Relaxed point defects in Cd4ZnSe5 (R3m)

Each is one defect in a periodic cell, named by the atoms that it adds and removes. Nearby atoms may have rearranged, and its site needn't be the most stable one. Unless it was free, the lattice is the bulk crystal's, which may come from another functional.

Na in place of one Cd atom (Cd27NaSe35Zn7, charge +1), relaxed in r2SCAN+rVV10:
70
Lattice="-8.4792 -7.3432 0 2.1198 -11.0148 0 0 -2.4477 17.4467" pbc="T T T"
Cd -6.308 -10.956 0.01
Cd -4.215 -7.351 0.023
Cd -4.276 -14.573 0.06
Cd 0.007 -7.213 0.073
Se -4.324 -14.633 2.641
Se -6.386 -10.852 2.636
Se -2.026 -10.878 2.604
Se -4.318 -7.233 2.64
Se -2.128 -3.443 2.601
Se 0.063 -7.33 2.656
Cd -4.164 -12.14 3.363
Cd -0.077 -4.842 3.359
Cd -2.139 -8.406 3.513
Cd -4.261 -4.732 3.5
Se -6.358 -17.718 3.647
Cd 0.054 -12.073 3.697
Cd -6.419 -8.436 3.686
Na -6.359 -14.506 4.468
Se -6.359 -16.866 5.901
Se -4.192 -12.345 6.109
Se -0.023 -4.942 6.105
Se -2.064 -8.696 6.173
Se -4.248 -5.114 6.155
Se -0.138 -12.55 6.284
Se -6.271 -8.888 6.285
Zn -2.21 -13.77 6.948
Zn -0.135 -10.162 6.892
Zn -4.096 -9.941 6.899
Zn -6.213 -6.512 6.888
Zn -2.104 -6.269 6.893
Zn -0.045 -2.551 6.928
Zn -6.352 -12.72 7.137
Se -4.274 -17.188 9.28
Se -4.212 -9.881 9.336
Se 0.042 -9.851 9.285
Se -2.15 -6.154 9.307
Se -6.368 -13.511 9.36
Se -2.136 -13.523 9.357
Se 0.019 -2.54 9.358
Cd -4.267 -7.414 10.222
Cd -0.062 -7.406 10.224
Cd -6.35 -18.446 10.282
Cd -4.22 -14.762 10.276
Cd -2.075 -11.058 10.281
Cd -2.127 -3.72 10.295
Cd -6.329 -11.052 10.374
Se -0.004 -7.403 12.85
Se -4.201 -7.336 12.847
Se -6.351 -18.382 12.907
Se -4.268 -14.71 12.889
Se -2.142 -11.016 12.897
Se -2.109 -3.67 12.918
Se -6.365 -11.007 12.98
Cd -2.128 -15.913 13.809
Cd -0.027 -12.224 13.835
Cd -6.299 -8.52 13.841
Cd -0.009 -4.979 13.803
Cd -6.371 -15.939 13.858
Cd -4.236 -12.275 13.851
Cd -2.122 -8.578 13.872
Se -2.157 -15.879 16.436
Se -6.375 -15.837 16.476
Se -4.202 -12.212 16.479
Se -0.05 -12.11 16.483
Se -6.274 -8.456 16.49
Se -2.135 -8.524 16.496
Se -0.008 -4.935 16.463
Cd -8.465 -9.74 16.758
Cd -2.095 -13.473 17.431
Cd -2.193 -6.077 17.427

Na in place of one Cd atom (Cd63NaSe80Zn16, charge -1), relaxed in r2SCAN+rVV10:
160
Lattice="-16.9584 0 0 -8.4792 -14.6864 0 -8.4792 4.8955 17.4467" pbc="T T T"
Cd -16.96 -14.657 0.028
Cd -21.172 -7.358 0.029
Cd -12.748 -7.36 0.031
Cd -8.48 -7.344 0.014
Cd -10.599 -3.674 0.012
Cd -6.361 -3.673 0.013
Cd -0.001 0.001 0.003
Se -23.318 -11.01 2.623
Se -19.071 -11.007 2.612
Se -14.841 -11.011 2.614
Se -10.597 -11.011 2.624
Se -16.956 -7.344 2.614
Se -8.479 -7.344 2.65
Se -19.079 -3.666 2.623
Se -14.836 -3.665 2.624
Se -10.602 -3.667 2.648
Se -6.357 -3.666 2.648
Se -16.958 0.005 2.63
Se -12.718 0.003 2.623
Se -4.24 0.002 2.622
Se -21.189 -7.342 2.657
Se -12.726 -7.345 2.658
Se -8.481 0.013 2.655
Cd -25.437 -12.235 3.601
Cd -21.191 -12.231 3.574
Cd -16.959 -12.224 3.592
Cd -12.723 -12.234 3.578
Cd -23.316 -8.57 3.6
Cd -19.067 -8.569 3.592
Cd -14.85 -8.573 3.593
Cd -10.601 -8.571 3.601
Cd -21.193 -4.889 3.6
Cd -16.958 -4.898 3.575
Cd -12.725 -4.891 3.601
Cd -8.48 -4.893 3.597
Cd -19.08 -1.22 3.599
Cd -14.838 -1.22 3.6
Cd -10.605 -1.218 3.601
Cd -6.357 -1.217 3.599
Se -25.432 -12.23 6.227
Se -21.169 -12.217 6.204
Se -16.952 -12.225 6.227
Se -12.731 -12.223 6.208
Se -23.308 -8.561 6.237
Se -19.064 -8.56 6.227
Se -14.837 -8.567 6.228
Se -10.594 -8.566 6.238
Se -21.19 -4.886 6.237
Se -16.952 -4.911 6.205
Se -12.718 -4.892 6.237
Se -8.475 -4.89 6.237
Se -19.076 -1.216 6.225
Se -14.833 -1.217 6.225
Se -10.598 -1.215 6.237
Se -6.357 -1.213 6.236
Zn -25.428 -9.8 6.918
Zn -21.181 -9.783 6.906
Zn -16.95 -9.785 6.912
Zn -12.718 -9.791 6.909
Zn -23.307 -6.113 6.909
Zn -19.066 -6.115 6.907
Zn -14.84 -6.123 6.907
Zn -10.598 -6.119 6.909
Zn -16.954 -2.468 6.926
Zn -21.183 -2.431 6.915
Zn -12.729 -2.438 6.918
Zn -8.476 -2.438 6.909
Zn -19.093 1.243 6.935
Zn -14.806 1.245 6.923
Zn -10.59 1.237 6.906
Zn -6.355 1.237 6.908
Se -21.183 -9.77 9.341
Se -16.956 -9.784 9.347
Se -12.716 -9.78 9.343
Se -23.319 -6.108 9.346
Se -19.081 -6.111 9.341
Se -14.834 -6.124 9.342
Se -10.595 -6.113 9.345
Se -21.199 -2.429 9.348
Se -16.961 -2.424 9.316
Se -8.483 -2.446 9.345
Se -19.06 1.219 9.325
Se -14.83 1.235 9.312
Se -10.586 1.228 9.341
Se -6.367 1.232 9.343
Se -25.43 -9.79 9.35
Se -12.73 -2.443 9.351
Cd -27.559 -11.058 10.248
Cd -23.295 -11.048 10.247
Cd -14.895 -3.657 10.247
Cd -19.039 -3.64 10.243
Cd -12.749 0.033 10.247
Cd -19.079 -11.015 10.281
Cd -14.832 -11.008 10.282
Cd -25.436 -7.35 10.279
Cd -21.197 -7.329 10.284
Cd -16.963 -7.331 10.28
Cd -12.717 -7.34 10.284
Cd -23.309 -3.656 10.279
Cd -10.616 -3.662 10.279
Cd -21.163 0.048 10.254
Cd -8.477 0.002 10.285
Na -16.932 0.014 10.457
Se -27.542 -11.018 12.9
Se -23.336 -11.022 12.898
Se -19.088 -11.02 12.916
Se -14.831 -11.019 12.916
Se -25.438 -7.342 12.913
Se -21.202 -7.345 12.917
Se -16.961 -7.336 12.915
Se -12.719 -7.343 12.917
Se -23.319 -3.668 12.913
Se -19.087 -3.661 12.895
Se -14.838 -3.659 12.898
Se -10.602 -3.67 12.913
Se -21.188 -0.01 12.903
Se -12.733 -0.014 12.898
Se -8.481 0.002 12.918
Se -16.965 -0.007 13.129
Cd -27.559 -8.583 13.85
Cd -23.322 -8.588 13.85
Cd -16.964 -4.871 13.843
Cd -12.735 -4.888 13.85
Cd -21.175 2.434 13.847
Cd -12.747 2.431 13.843
Cd -19.08 -8.57 13.859
Cd -14.844 -8.569 13.859
Cd -25.44 -4.895 13.852
Cd -21.19 -4.891 13.85
Cd -23.307 -1.215 13.852
Cd -19.087 -1.236 13.926
Cd -14.84 -1.23 13.924
Cd -10.616 -1.216 13.851
Cd -16.962 2.444 13.923
Cd -8.481 2.452 13.86
Se -31.797 -8.565 16.494
Se -27.558 -8.565 16.487
Se -23.318 -8.567 16.487
Se -19.079 -8.566 16.494
Se -29.678 -4.895 16.487
Se -25.437 -4.894 16.483
Se -21.198 -4.896 16.487
Se -16.96 -4.888 16.482
Se -27.556 -1.221 16.488
Se -23.318 -1.221 16.489
Se -25.437 2.449 16.494
Se -21.191 2.446 16.485
Se -12.726 2.445 16.482
Se -19.105 -1.241 16.563
Se -14.813 -1.24 16.561
Se -16.958 2.478 16.56
Cd -27.559 -6.119 17.429
Cd -23.318 -6.121 17.43
Cd -19.076 -6.115 17.441
Cd -14.844 -6.113 17.44
Cd -25.439 -2.447 17.431
Cd -23.312 1.226 17.441
Cd -10.607 1.226 17.44
Cd -21.196 4.891 17.441
Cd -12.723 4.889 17.44
